Relaxed structures from a DFT study of the threading mixed (a+c) dislocation in GaN (P63mc)

They can include metastable forms and reference structures, such as a clean host or a free molecule. Learned potentials proposed many of the starting structures, and made any amorphous part.

A clean dipole's atoms and cell (168 Ga and 168 N atoms), relaxed in r2SCAN:
336
Lattice="19.1342 -19.3971 2.3277 19.1319 19.3971 -2.8571 0 0 5.1837" pbc="T T T"
N 21.83 10.607 -1.652
N 23.472 13.348 -1.68
N 15.477 10.633 -1.563
N 18.682 10.619 -1.523
Ga 26.586 11.46 -1.46
N 20.372 13.384 -1.464
N 13.958 13.455 -1.527
N 17.202 13.396 -1.415
Ga 24.999 8.793 -1.283
N 22.17 16.152 -1.313
Ga 12.212 8.752 -1.168
N 19.062 16.161 -1.209
Ga 23.443 11.517 -1.11
Ga 23.503 6.06 -1.031
Ga 21.857 8.785 -1.007
Ga 13.852 11.562 -1.003
Ga 13.934 5.977 -0.907
Ga 15.462 8.773 -0.935
Ga 18.687 8.781 -0.886
Ga 17.095 11.534 -0.866
Ga 20.29 11.535 -0.905
Ga 17.187 6.024 -0.782
Ga 20.373 6.03 -0.823
Ga 21.985 14.289 -0.841
Ga 22.161 3.276 -0.669
N 34.183 3.333 -0.716
Ga 15.623 14.309 -0.745
Ga 18.828 14.297 -0.722
Ga 15.873 3.247 -0.568
Ga 19.036 3.261 -0.57
N 31.106 3.453 -0.452
Ga 17.538 17.083 -0.467
Ga 20.673 17.073 -0.513
Ga 24.148 0.537 -0.378
Ga 17.813 0.474 -0.278
Ga 20.98 0.487 -0.314
Ga 11.438 0.303 -0.198
Ga 14.636 0.435 -0.24
Ga 35.724 2.318 -0.227
N 5.417 3.202 -0.189
Ga 32.628 2.38 -0.075
Ga 22.903 -2.277 0.01
N 29.671 6.156 0.013
N 8.584 3.152 0.072
Ga 13.496 -2.38 0.19
Ga 26.127 -2.211 0.162
N 28.013 3.527 0.23
N 7.35 5.972 0.17
Ga 24.795 -5.03 0.332
Ga 3.769 2.277 0.275
Ga 29.618 2.547 0.305
N 28.113 8.81 0.269
N 29.802 -5.837 0.402
Ga 6.993 2.212 0.427
Ga 31.273 5.204 0.392
N 9.054 8.76 0.438
N 8.88 -3.527 0.495
N 26.536 6.145 0.514
N 26.529 11.484 0.481
Ga 28.045 -4.889 0.627
Ga 10.485 -2.547 0.571
Ga 5.661 5.031 0.596
Ga 12.141 -5.204 0.657
N 10.668 5.838 0.666
Ga 29.756 7.935 0.706
N 24.949 8.807 0.657
N 7.403 -6.145 0.78
N 12.244 8.753 0.807
N 23.394 11.544 0.837
Ga 8.911 4.889 0.891
Ga 28.18 5.27 0.908
N 23.473 6.049 0.912
N 21.831 8.791 0.94
Ga 10.624 -7.934 0.971
Ga 29.738 -7.744 0.983
N 25.167 3.329 0.969
N 15.477 8.764 1.029
N 13.877 11.575 0.965
N 20.261 11.555 1.046
N 35.042 -3.214 1.127
N 31.825 -3.081 1.063
N 13.959 5.942 1.065
N 20.373 6.014 1.128
Ga 26.586 7.938 1.131
N 18.682 8.778 1.068
N 17.088 11.546 1.092
N 21.927 14.334 1.11
Ga 9.049 -5.27 1.173
N 6.034 -3.329 1.235
N 17.203 6.001 1.177
Ga 10.604 7.745 1.248
N 15.607 14.34 1.216
N 18.788 14.331 1.233
N 12.693 3.08 1.329
N 22.171 3.246 1.279
Ga 24.999 10.605 1.309
Ga 31.487 -4.987 1.383
N 36.979 -0.444 1.415
N 15.909 3.214 1.392
N 19.063 3.236 1.384
Ga 25.099 5.182 1.444
Ga 12.212 10.645 1.424
N 20.604 17.128 1.437
N 33.8 -0.385 1.461
N 30.625 -0.127 1.492
N 27.366 0.609 1.458
Ga 26.767 2.479 1.494
Ga 23.443 7.881 1.482
N 17.478 17.127 1.485
N 21.02 0.454 1.645
N 24.202 0.478 1.586
Ga 12.353 4.987 1.648
Ga 13.852 7.835 1.59
Ga 21.857 10.612 1.584
Ga 23.503 13.338 1.561
Ga 5.967 -5.182 1.71
N 8.233 -0.608 1.723
N 14.668 0.385 1.726
N 17.847 0.443 1.681
N 35.75 2.347 1.726
Ga 17.095 7.864 1.726
Ga 20.29 7.863 1.686
Ga 15.462 10.624 1.657
Ga 18.686 10.617 1.706
Ga 13.933 13.42 1.684
Ga 7.635 -2.478 1.759
N 11.493 0.126 1.757
Ga 15.624 5.088 1.848
Ga 21.985 5.108 1.752
Ga 17.186 13.373 1.809
Ga 20.373 13.368 1.768
N 19.769 -2.33 1.94
Ga 33.547 -2.267 1.869
N 1.887 -0.453 1.91
N 5.069 -0.477 1.851
Ga 23.778 2.353 1.936
N 32.64 2.448 1.873
Ga 18.828 5.101 1.87
Ga 22.161 16.122 1.923
N 18.175 -16.113 2.033
N 21.346 -16.134 2.028
N 16.618 -2.348 1.992
N 22.953 -2.312 1.971
Ga 30.651 -1.927 2.002
Ga 19.035 16.136 2.021
N 13.508 -2.448 2.138
N 26.184 -2.237 2.13
Ga 14.415 2.267 2.134
Ga 17.539 2.315 2.126
Ga 20.674 2.324 2.08
N 19.989 -13.369 2.207
N 18.401 -5.109 2.173
N 21.593 -5.097 2.171
Ga 4.646 -2.353 2.201
Ga 35.45 0.482 2.172
N 3.819 2.312 2.235
N 29.574 2.622 2.241
N 23.215 -13.397 2.275
N 16.814 -13.347 2.273
N 18.494 -10.614 2.314
N 21.698 -10.622 2.314
N 16.907 -7.872 2.349
N 20.091 -7.865 2.278
N 23.308 -7.851 2.348
N 15.245 -5.146 2.303
N 24.83 -5.052 2.303
Ga 32.318 0.606 2.272
Ga 11.519 1.926 2.268
N 31.244 5.234 2.331
Ga 16.318 -0.482 2.437
Ga 19.479 -0.459 2.393
Ga 22.66 -0.429 2.372
Ga 25.883 -0.307 2.365
Ga 29.118 0.784 2.378
N 7.05 2.238 2.394
N 13.677 -13.296 2.486
N 15.325 -10.605 2.456
N 24.931 -10.625 2.459
N 10.442 -2.621 2.507
Ga 13.186 -0.606 2.537
Ga 34.252 3.289 2.522
Ga 19.734 -17.094 2.576
N 13.745 -7.901 2.562
N 26.553 -7.824 2.57
N 12.112 -5.233 2.596
N 28.118 -4.961 2.603
Ga 9.986 -0.784 2.644
Ga 6.75 0.308 2.63
Ga 3.527 0.429 2.636
N 5.695 5.053 2.567
N 29.704 7.928 2.647
N 12.161 -10.592 2.737
Ga 18.228 -3.244 2.674
Ga 21.388 -3.223 2.664
Ga 18.389 -14.31 2.811
Ga 21.568 -14.323 2.804
Ga 20.013 -6.007 2.844
Ga 15.12 -3.289 2.787
Ga 24.581 -3.163 2.771
Ga 31.189 3.384 2.792
N 28.101 5.264 2.846
Ga 15.248 -14.28 2.946
Ga 20.085 -11.544 2.915
Ga 21.696 -8.771 2.946
N 10.572 -7.928 2.912
Ga 16.857 -6.027 2.916
Ga 23.219 -5.979 2.903
N 8.983 4.962 2.867
Ga 23.288 -11.556 2.978
Ga 16.918 -11.537 2.991
Ga 18.51 -8.779 2.954
N 29.79 -7.737 2.963
Ga 5.446 3.163 3.035
Ga 15.36 -8.788 3.103
Ga 24.911 -8.761 3.085
Ga 13.738 -6.073 3.135
Ga 26.465 -5.948 3.121
N 8.969 -5.264 3.111
Ga 12.056 -3.383 3.058
Ga 27.642 -3.186 3.15
N 26.529 7.914 3.073
Ga 26.513 -11.579 3.19
Ga 13.774 -11.506 3.21
N 10.656 7.737 3.227
N 24.948 10.59 3.249
Ga 29.751 6.124 3.259
Ga 12.212 -8.792 3.388
Ga 28.15 -8.746 3.383
N 31.518 -4.952 3.352
N 26.632 2.346 3.431
Ga 8.506 3.187 3.414
N 25.023 5.128 3.391
Ga 7.33 5.949 3.385
N 23.394 7.853 3.429
N 12.244 10.644 3.399
Ga 10.619 -6.124 3.524
Ga 28.158 3.483 3.478
Ga 28.171 8.794 3.512
Ga 29.784 -5.85 3.614
N 12.384 4.952 3.617
N 13.877 7.822 3.557
N 20.261 7.842 3.638
Ga 9.016 8.747 3.648
N 5.891 -5.127 3.656
Ga 9.026 -3.483 3.744
N 7.5 -2.346 3.696
N 21.927 5.064 3.702
N 17.088 7.851 3.684
Ga 9.04 -8.793 3.777
N 33.466 -2.238 3.818
N 30.354 -1.998 3.802
N 15.608 5.057 3.808
N 18.789 5.066 3.825
Ga 26.605 6.131 3.764
N 23.686 2.281 3.878
Ga 10.649 5.85 3.878
Ga 7.473 -6.13 4.03
N 20.605 2.27 4.029
N 4.554 -2.281 4.143
N 35.388 0.527 4.126
N 11.222 1.997 4.067
N 14.333 2.238 4.083
N 17.479 2.27 4.078
N 32.246 0.629 4.216
Ga 25.229 3.364 4.213
Ga 31.762 -3.146 4.283
N 19.418 -0.508 4.349
N 22.596 -0.489 4.33
N 25.804 -0.413 4.328
N 29.129 0.844 4.322
Ga 35.006 -3.247 4.351
N 16.256 -0.527 4.392
N 19.769 -17.067 4.532
Ga 6.097 -3.364 4.478
N 13.114 -0.629 4.482
Ga 12.629 3.146 4.548
N 18.174 -3.284 4.625
N 21.345 -3.263 4.62
N 9.997 -0.844 4.588
Ga 36.945 -0.474 4.64
N 6.672 0.414 4.593
N 3.463 0.489 4.595
N 15.05 -3.333 4.733
N 24.551 -3.202 4.731
Ga 33.768 -0.435 4.678
Ga 30.569 -0.303 4.72
Ga 27.291 0.692 4.693
N 18.401 -14.288 4.764
N 21.593 -14.3 4.763
N 19.989 -6.028 4.799
N 15.245 -14.251 4.894
N 16.907 -11.525 4.941
N 20.091 -11.532 4.87
N 23.308 -11.546 4.94
N 18.494 -8.783 4.906
N 21.698 -8.775 4.905
N 16.814 -6.05 4.865
N 23.215 -6 4.867
Ga 19.48 -18.938 4.985
N 15.325 -8.792 5.048
N 11.974 -3.453 4.997
N 27.718 -3.151 4.992
Ga 8.159 -0.69 4.958
N 24.931 -8.772 5.051
N 13.677 -6.101 5.078
N 26.484 -5.971 5.09
Ga 1.847 -0.487 5.134
Ga 5.015 -0.537 5.071
N 26.553 -11.572 5.161
N 13.744 -11.495 5.154
Ga 16.592 -2.317 5.223
Ga 19.734 -2.303 5.168
Ga 18.228 -16.153 5.265
Ga 21.388 -16.173 5.256
N 12.161 -8.805 5.329
Ga 20.013 -13.39 5.435
N 28.188 -8.76 5.358
Ga 18.389 -5.087 5.403
Ga 21.568 -5.074 5.396
Ga 16.856 -13.37 5.508
Ga 23.219 -13.417 5.495
Ga 18.51 -10.618 5.546
Ga 21.696 -10.626 5.538
Ga 20.085 -7.853 5.507
N 10.539 -6.156 5.463
Ga 15.248 -5.118 5.538
Ga 16.918 -7.86 5.583
Ga 23.288 -7.841 5.57
Ga 13.738 -13.324 5.727
Ga 15.36 -10.609 5.694
Ga 24.911 -10.635 5.677
N 8.981 -8.81 5.718
Ga 13.775 -7.89 5.802
Ga 26.513 -7.817 5.782
Ga 12.212 -10.605 5.98
N 19.419 -18.889 6.941

A clean dipole's atoms and cell (168 Ga and 168 N atoms), relaxed in r2SCAN:
336
Lattice="19.0021 -19.2724 2.0782 19.3077 19.2724 -2.6518 0 0 5.1837" pbc="T T T"
N 23.594 11.903 -1.626
N 13.956 12.049 -1.554
N 20.419 11.919 -1.442
N 17.218 11.973 -1.414
Ga 10.71 10.146 -1.254
Ga 26.727 10.056 -1.342
N 22.131 14.619 -1.338
N 15.759 14.763 -1.266
N 18.995 14.684 -1.226
Ga 12.327 7.294 -1.059
Ga 25.195 7.332 -1.128
Ga 25.223 12.806 -1.104
Ga 23.595 10.073 -1.025
Ga 13.913 10.157 -0.971
N 20.898 17.412 -0.976
Ga 15.592 7.386 -0.852
Ga 22.023 7.367 -0.891
N 17.802 17.445 -0.916
Ga 14.122 4.61 -0.775
Ga 23.702 4.639 -0.844
Ga 18.827 7.373 -0.8
Ga 17.175 10.117 -0.83
Ga 20.397 10.084 -0.849
Ga 22.048 12.779 -0.823
Ga 15.611 12.878 -0.785
Ga 17.363 4.641 -0.674
Ga 20.555 4.632 -0.699
Ga 18.858 12.825 -0.721
Ga 19.237 1.876 -0.462
Ga 22.368 1.874 -0.527
N 30.936 2.153 -0.545
Ga 20.631 15.55 -0.534
Ga 17.441 15.581 -0.494
Ga 35.61 0.946 -0.382
Ga 16.094 1.877 -0.45
N 32.828 4.732 -0.371
Ga 32.428 1.071 -0.23
Ga 19.423 18.343 -0.184
Ga 6.513 0.668 -0.069
Ga 11.647 -1.054 0.031
Ga 3.55 0.856 0.049
Ga 34.393 3.741 0.029
N 29.279 -1.506 0.111
Ga 26.304 -3.607 0.191
N 29.71 4.761 0.179
Ga 13.555 -3.723 0.26
N 7.484 4.385 0.291
Ga 31.312 3.779 0.398
N 28.235 7.411 0.431
N 31.395 -4.297 0.507
N 8.626 1.527 0.47
Ga 5.676 3.588 0.547
Ga 12.115 -6.481 0.637
Ga 28.094 -6.264 0.611
Ga 10.484 -3.776 0.648
N 9.151 7.239 0.57
N 26.671 10.091 0.599
N 10.743 10.162 0.721
N 26.796 4.61 0.792
N 25.15 7.346 0.818
N 25.156 12.864 0.847
Ga 29.656 -3.302 0.857
N 28.506 1.806 0.915
N 10.769 4.328 0.868
Ga 29.864 6.513 0.855
N 12.347 7.283 0.915
N 23.554 10.098 0.924
Ga 31.322 -6.229 1.021
N 5.968 -4.624 1.031
Ga 7.488 6.255 0.981
N 13.938 10.159 0.999
Ga 8.998 -6.517 1.092
N 23.66 4.643 1.098
N 15.604 7.366 1.111
N 21.998 7.37 1.056
Ga 28.301 9.201 1.061
N 17.179 10.116 1.127
N 20.378 10.097 1.1
N 22.009 12.824 1.125
N 7.766 -1.811 1.205
N 33.651 -1.727 1.203
N 25.349 1.959 1.249
Ga 9.026 3.31 1.207
N 14.129 4.554 1.194
N 18.827 7.362 1.154
N 15.627 12.891 1.176
N 18.838 12.851 1.232
Ga 28.42 3.674 1.251
N 17.374 4.615 1.283
N 20.552 4.615 1.252
Ga 26.78 6.448 1.32
Ga 29.085 -0.058 1.372
N 22.353 1.851 1.42
Ga 10.715 6.262 1.391
Ga 25.165 9.167 1.426
N 20.585 15.601 1.418
Ga 7.596 -3.688 1.502
Ga 33.168 -3.6 1.483
N 4.589 -1.977 1.516
N 27.203 -0.618 1.537
N 12.958 1.757 1.51
N 16.125 1.849 1.504
N 19.253 1.855 1.489
Ga 12.307 9.185 1.497
N 17.412 15.627 1.463
N 35.669 0.983 1.571
Ga 23.61 6.475 1.638
Ga 23.634 11.909 1.61
N 21.154 -0.936 1.723
N 24.275 -0.918 1.687
Ga 8.348 0.07 1.68
N 32.607 1.176 1.697
Ga 25.272 3.793 1.704
Ga 13.993 6.439 1.697
Ga 15.544 9.23 1.709
Ga 21.997 9.196 1.67
Ga 13.934 12.031 1.658
N 14.89 -0.96 1.839
N 18.019 -0.931 1.76
N 6.468 0.586 1.821
Ga 12.526 3.634 1.829
Ga 17.234 6.476 1.818
Ga 20.446 6.465 1.796
Ga 18.789 9.2 1.765
Ga 17.216 11.943 1.812
Ga 20.437 11.908 1.793
N 19.353 18.397 1.764
Ga 4.442 -3.815 1.943
Ga 22.163 3.711 1.904
Ga 22.166 14.608 1.901
Ga 15.753 14.692 1.949
N 23.104 -14.7 2.015
N 16.662 -14.602 2.034
N 19.844 -14.644 1.95
N 16.708 -3.712 2.037
N 19.882 -3.716 1.971
N 23.092 -3.715 1.998
N 11.811 -1.14 1.958
Ga 35.363 -0.882 1.963
N 3.573 0.899 1.997
Ga 26.92 1.201 1.955
Ga 15.803 3.714 1.967
Ga 19.004 3.715 1.982
N 34.42 3.805 1.979
Ga 18.994 14.648 2.003
N 21.644 -11.949 2.149
N 21.643 -6.479 2.142
N 26.369 -3.621 2.15
Ga 23.947 0.952 2.104
Ga 19.436 -18.367 2.184
N 18.414 -11.909 2.154
N 20.077 -9.205 2.189
N 18.428 -6.463 2.152
N 13.571 -3.778 2.208
Ga 6.171 -1.236 2.232
Ga 32.548 -0.588 2.196
Ga 17.741 0.932 2.228
Ga 20.853 0.93 2.188
N 24.93 -12.016 2.317
N 15.227 -11.874 2.316
N 16.868 -9.184 2.269
N 23.322 -9.226 2.257
N 15.247 -6.47 2.291
N 24.881 -6.432 2.271
Ga 14.66 0.905 2.269
N 31.275 3.784 2.329
Ga 17.776 17.407 2.316
Ga 20.902 17.379 2.259
Ga 22.771 -1.843 2.441
Ga 25.952 -1.732 2.419
Ga 3.195 -0.972 2.381
Ga 34.224 1.971 2.412
Ga 18.23 -15.579 2.531
Ga 21.421 -15.612 2.501
N 13.683 -9.172 2.495
N 26.559 -9.162 2.477
Ga 16.504 -1.854 2.521
Ga 19.627 -1.852 2.458
Ga 11.829 0.62 2.472
N 5.736 3.6 2.502
N 12.065 -11.852 2.645
N 12.076 -6.479 2.579
N 28.155 -6.231 2.59
N 10.434 -3.765 2.577
Ga 20.005 -12.843 2.724
Ga 18.319 -4.612 2.693
Ga 21.508 -4.614 2.673
Ga 13.431 -1.947 2.664
Ga 5.255 1.716 2.731
Ga 31.112 1.921 2.724
Ga 23.232 -12.888 2.792
Ga 16.822 -12.812 2.813
Ga 18.472 -10.093 2.847
Ga 21.681 -10.116 2.833
N 10.514 -9.181 2.849
Ga 20.04 -7.362 2.799
Ga 15.181 -4.632 2.825
Ga 24.762 -4.547 2.774
N 29.877 -3.231 2.847
Ga 2.093 1.829 2.783
N 29.813 6.49 2.795
Ga 16.858 -7.356 2.882
Ga 23.267 -7.36 2.854
N 29.891 0.387 2.949
Ga 32.888 4.657 2.872
Ga 15.298 -10.074 3.008
Ga 24.926 -10.141 2.972
N 8.939 -6.487 3.033
N 31.379 -6.221 3
Ga 10.317 -1.9 2.981
N 7.553 6.22 2.958
N 28.247 9.167 3.003
Ga 13.675 -12.781 3.066
Ga 13.7 -7.354 3.104
Ga 26.519 -7.262 3.063
Ga 12.045 -4.641 3.106
Ga 28.131 -4.302 3.15
N 9.244 3.246 3.198
N 28.328 3.575 3.207
N 9.163 9.115 3.153
Ga 12.146 -10.064 3.313
Ga 28.124 -10.132 3.257
N 9.111 -0.364 3.28
N 26.717 6.391 3.271
Ga 29.72 -7.209 3.412
N 33.202 -3.561 3.445
Ga 29.853 4.688 3.424
N 10.781 6.247 3.37
N 25.112 9.134 3.372
Ga 10.569 -7.378 3.471
N 7.49 -3.577 3.46
Ga 7.512 4.296 3.512
N 12.346 9.171 3.469
N 25.231 3.688 3.648
N 23.565 6.428 3.584
N 21.965 9.183 3.619
Ga 9.016 -4.688 3.667
Ga 31.4 -4.344 3.713
Ga 30.282 -1.326 3.748
N 14.019 6.423 3.661
N 20.414 6.44 3.748
Ga 28.308 7.374 3.678
N 15.556 9.233 3.671
N 18.775 9.201 3.719
N 12.572 3.588 3.794
N 17.221 6.457 3.775
Ga 9.119 7.22 3.777
Ga 7.438 -7.387 3.915
N 4.395 -3.708 3.889
N 35.232 -0.844 3.905
N 27.031 0.983 3.87
N 15.783 3.673 3.925
N 18.965 3.678 3.937
N 22.117 3.663 3.854
N 32.169 -0.745 4.025
Ga 26.874 4.596 4.029
N 19.472 -18.335 4.137
N 6.254 -1.017 4.15
N 20.806 0.882 4.138
N 23.93 0.89 4.052
Ga 9.569 1.343 4.071
Ga 10.776 4.37 4.074
N 14.54 0.872 4.213
N 17.676 0.89 4.177
Ga 28.793 1.837 4.183
Ga 6.039 -4.616 4.267
N 3.16 -0.905 4.328
N 11.46 0.764 4.303
N 34.074 1.968 4.347
N 19.568 -1.892 4.409
N 22.721 -1.894 4.394
N 25.869 -1.881 4.369
Ga 33.636 -1.836 4.439
N 21.459 -15.571 4.46
N 18.258 -15.542 4.486
N 16.423 -1.889 4.469
Ga 8.034 -1.838 4.468
Ga 25.482 1.935 4.506
N 18.273 -4.635 4.644
N 21.476 -4.641 4.63
N 13.293 -1.94 4.601
N 20.019 -12.813 4.678
N 24.736 -4.6 4.74
Ga 12.935 1.849 4.746
N 2.024 1.888 4.734
N 5.156 1.867 4.679
N 23.265 -12.871 4.752
N 16.823 -12.779 4.761
N 18.463 -10.077 4.797
N 21.689 -10.108 4.791
N 16.823 -7.362 4.829
N 20.023 -7.368 4.753
N 23.268 -7.377 4.817
N 15.118 -4.651 4.77
Ga 4.698 -1.969 4.77
Ga 27.275 -0.729 4.819
Ga 17.979 -17.406 4.923
N 24.954 -10.158 4.942
N 10.159 -2.147 4.897
Ga 24.261 -0.88 4.921
N 13.646 -12.773 5.009
N 15.27 -10.072 4.953
N 13.657 -7.38 5.047
N 26.544 -7.3 5.036
N 11.992 -4.72 5.046
Ga 17.986 -0.909 4.99
Ga 21.128 -0.911 4.954
N 28.114 -4.393 5.115
Ga 14.839 -0.929 5.069
Ga 23.138 -14.756 5.233
Ga 19.889 -14.676 5.179
Ga 19.856 -3.691 5.198
Ga 23.054 -3.68 5.221
Ga 16.727 -14.625 5.271
N 12.1 -10.078 5.255
Ga 16.69 -3.686 5.269
Ga 21.652 -11.964 5.374
Ga 18.441 -11.916 5.387
Ga 20.077 -9.198 5.419
N 10.503 -7.415 5.411
N 29.76 -7.232 5.388
Ga 21.623 -6.458 5.368
Ga 18.422 -6.445 5.383
Ga 24.913 -12.05 5.529
Ga 16.883 -9.179 5.504
Ga 23.304 -9.228 5.478
Ga 15.254 -6.447 5.528
Ga 24.843 -6.421 5.492
Ga 15.267 -11.899 5.555
N 8.882 -4.76 5.605
Ga 13.721 -9.178 5.735
Ga 26.525 -9.181 5.689
Ga 12.132 -11.884 5.889
N 7.371 -7.424 5.852
Ga 10.568 -9.201 6.092
N 17.889 -17.361 6.87
